Relaxed surfaces of Ca4RhIn7O16 (Pm)

Miller indices refer to the conventional cell with roughly a = 9.6 Å, b = 3.2 Å, c = 11.2 Å, beta = 90.1°. A slab's termination, or an adsorbate's site, needn't be the most stable one. Unless it was free, the lattice is the bulk crystal's, which may come from another functional.

A (001) slab (4 Ca, 7 In, 16 O and 1 Rh atoms), relaxed in r2SCAN with the first 12 atoms held:
28
Lattice="3.2056 0 0 0 9.5837 0 0 0 25.3687" pbc="T T F"
O 0 5.571 10.725
In 0 0.75 11.099
In 1.603 4.101 11.163
Ca 1.603 7.166 11.678
O 0 2.794 11.901
O 1.603 0.205 12.367
O 1.603 5.105 13.108
O 0 7.532 13.545
Ca 1.603 2.447 13.787
Rh 0 5.571 14.318
In 1.603 8.858 14.27
O 0 0.825 14.696
O 0 0.22 7.603
O 1.603 6.799 7.988
Ca 0 2.273 8.384
In 1.603 8.859 8.546
In 0 5.661 8.613
O 1.603 4.063 8.759
O 1.603 1.403 9.759
O 0 8.37 10.165
O 0 3.68 15.141
O 1.603 6.085 15.515
O 1.603 8.805 16.617
In 0 0.828 16.79
In 1.603 4.079 16.797
Ca 0 6.998 16.847
O 1.603 2.008 17.339
O 0 5.006 17.75

A (100) slab (8 Ca, 14 In, 32 O and 2 Rh atoms), relaxed in r2SCAN with the first 32 atoms held:
56
Lattice="3.2056 0 0 0 11.2531 0 0 0 34.0467" pbc="T T F"
O 1.603 7.675 11.842
Ca 0 9.68 12.09
Ca 1.603 3.842 12.243
O 0 1.972 12.597
O 0 5.306 13.403
In 1.603 6.794 13.822
O 1.603 10.366 13.754
In 1.603 1.238 13.918
O 0 7.995 14.509
O 1.603 3.136 14.861
In 0 9.946 15.28
In 0 4.4 15.414
O 0 0.802 15.465
O 1.603 5.868 15.854
O 1.603 9.272 16.646
Ca 0 7.303 16.953
Ca 1.603 1.7 17.093
O 0 3.583 17.453
O 0 0.371 18.294
O 1.603 6.468 18.597
In 1.603 10.095 18.636
In 1.603 4.312 18.765
O 0 8.867 19.287
O 1.603 2.361 19.756
In 0 6.885 20.105
Rh 0 1.148 20.213
O 0 4.741 20.238
O 1.603 11.093 20.605
O 1.603 7.61 21.425
Ca 0 9.616 21.674
Ca 1.603 3.777 21.827
O 0 1.907 22.18
Ca 1.603 1.95 7.992
O 0 3.523 8.001
O 0 0.352 8.591
O 1.603 6.575 9.081
In 1.603 4.521 9.159
In 1.603 10.164 9.162
O 0 9.039 9.747
O 1.603 2.407 10.232
In 0 6.961 10.425
Rh 0 1.219 10.67
O 0 4.768 10.672
O 1.603 11.186 11.064
O 0 5.297 23.002
O 1.603 10.203 23.323
In 1.603 6.761 23.357
In 1.603 1.15 23.628
O 0 7.853 24.098
O 1.603 3.209 24.314
O 0 0.707 24.944
In 0 4.337 24.94
In 0 9.901 24.92
O 1.603 5.675 25.721
O 1.603 8.961 26.161
Ca 0 7.363 26.308

A (101) slab (16 Ca, 28 In, 64 O and 4 Rh atoms), relaxed in r2SCAN with the first 46 atoms held:
112
Lattice="6.4111 0 0 0 14.7317 0 0 0 29.6611" pbc="T T F"
O 0 9.414 11.793
O 3.206 9.414 11.793
Ca 1.603 7.547 11.865
Ca 4.808 7.547 11.865
Rh 0 4.501 12.35
Rh 3.206 4.501 12.35
In 1.603 1.723 12.653
In 4.808 1.723 12.653
Ca 0 13.24 13.191
Ca 3.206 13.24 13.191
O 0 6.357 13.35
O 3.206 6.357 13.35
O 1.603 11.434 13.289
O 4.808 11.434 13.289
O 1.603 3.762 13.498
O 4.808 3.762 13.498
O 0 1.214 13.946
O 3.206 1.214 13.946
In 0 10.034 13.911
In 3.206 10.034 13.911
O 1.603 8.714 14.313
O 4.808 8.714 14.313
In 1.603 6.659 14.831
In 4.808 6.659 14.831
O 1.603 13.675 14.982
O 4.808 13.675 14.982
Ca 0 3.335 15.272
Ca 3.206 3.335 15.272
In 0 0.241 15.856
In 3.206 0.241 15.856
O 0 10.74 15.99
O 3.206 10.74 15.99
O 1.603 4.939 16.088
O 4.808 4.939 16.088
O 0 7.334 16.289
O 3.206 7.334 16.289
O 1.603 1.651 16.387
O 4.808 1.651 16.387
In 1.603 12.147 16.512
In 4.808 12.147 16.512
Ca 1.603 9.076 16.942
Ca 4.808 9.076 16.942
O 0 13.431 17.352
O 3.206 13.431 17.352
In 0 5.613 17.521
In 3.206 5.613 17.521
In 4.808 0.64 7.468
O 4.808 7.558 7.733
O 1.603 7.537 7.759
Ca 0.015 11.897 8.479
Ca 3.191 11.897 8.479
In 0.002 8.59 8.561
In 3.204 8.59 8.561
O 4.808 13.463 8.704
O 0.002 4.525 8.799
O 3.203 4.525 8.799
O 1.603 13.387 8.837
O 1.603 10.177 8.91
O 4.808 10.182 8.911
O 3.347 1.307 8.967
O 6.269 1.307 8.967
In 4.808 5.882 9.119
In 1.603 5.856 9.177
Ca 1.603 2.806 9.363
Ca 4.808 3.006 9.716
O 3.214 7.2 10.124
O 6.403 7.2 10.124
In 0.026 14.321 10.119
In 3.18 14.321 10.119
O 3.221 12.137 10.777
O 6.395 12.137 10.777
In 1.603 10.808 11.172
In 4.808 10.789 11.177
O 1.603 5.148 11.305
O 4.808 5.115 11.268
O 0.016 2.662 11.442
O 3.19 2.662 11.442
O 4.808 14.515 11.644
O 1.603 14.526 11.652
O 3.206 3.61 18.244
O 6.41 3.61 18.244
O 1.603 11.131 18.422
O 4.808 11.118 18.396
In 1.603 2.301 18.455
In 4.808 2.274 18.487
O 0.022 8.774 18.797
O 3.184 8.774 18.797
O 4.808 5.924 18.946
O 1.603 5.905 18.95
Ca 1.603 13.828 19.047
O 0.02 0.934 19.139
O 3.186 0.934 19.139
Ca 4.808 13.677 19.484
Rh 0.002 10.667 19.597
Rh 3.204 10.667 19.597
In 1.603 7.862 20.177
In 4.808 7.856 20.191
O 0.088 12.515 20.342
O 3.118 12.515 20.342
Ca 3.212 4.804 20.429
Ca 6.405 4.804 20.429
O 4.808 10.06 20.617
O 4.808 3.025 20.788
O 1.603 10.203 20.771
O 1.603 2.912 20.916
O 0.007 6.934 21.136
O 3.199 6.934 21.136
In 0.003 1.432 21.243
In 3.202 1.432 21.243
O 1.603 0.046 21.625
O 4.808 0.253 21.654
In 1.603 12.553 21.753

A (10-1) slab (8 Ca, 14 In, 32 O and 2 Rh atoms), relaxed in r2SCAN with the first 26 atoms held:
56
Lattice="3.2056 0 0 0 14.8303 0 0 0 30.3838" pbc="T T F"
Ca 0 4.075 11.99
In 0 7.173 12.422
O 0 11.41 12.493
O 1.603 2.376 12.705
O 0 14.828 12.842
O 1.603 5.776 13.028
In 1.603 9.996 13.027
Ca 1.603 13.065 13.431
O 0 8.664 13.926
In 0 1.719 14.126
O 0 3.76 14.782
O 1.603 10.835 14.973
In 1.603 5.118 15.079
O 0 13.434 15.262
O 1.603 1.42 15.602
Ca 1.603 8.297 15.749
O 0 6.506 15.806
In 0 11.442 16.212
In 1.603 14.298 16.544
Ca 0 2.789 17.088
O 1.603 4.608 17.226
O 0 9.502 17.24
O 1.603 12.278 17.496
Rh 0 5.859 17.773
O 0 14.771 17.844
O 1.603 7.08 18.208
O 0 9.923 7.778
O 1.603 1.756 7.879
In 1.603 11.204 7.984
O 0 4.818 8.078
O 0 12.732 8.428
In 0 2.761 8.719
Ca 1.603 14.531 8.699
In 1.603 5.539 9.201
Ca 0 9.041 9.938
O 0 0.842 10.056
O 1.603 10.824 10.12
O 1.603 3.717 10.291
O 0 6.616 10.265
Rh 0 12.104 10.543
O 1.603 13.318 10.92
In 1.603 0.665 11.477
O 1.603 8.482 11.572
O 1.603 2.241 18.718
In 1.603 9.351 18.69
Ca 0 12.798 19.355
In 0 0.901 19.774
O 0 5.27 19.907
O 0 8.495 19.881
In 1.603 3.687 20.231
O 1.603 10.953 20.224
O 1.603 14.348 20.191
Ca 1.603 6.97 20.511
O 0 2.64 21.068
In 0 9.882 21.503
O 1.603 8.861 22.272
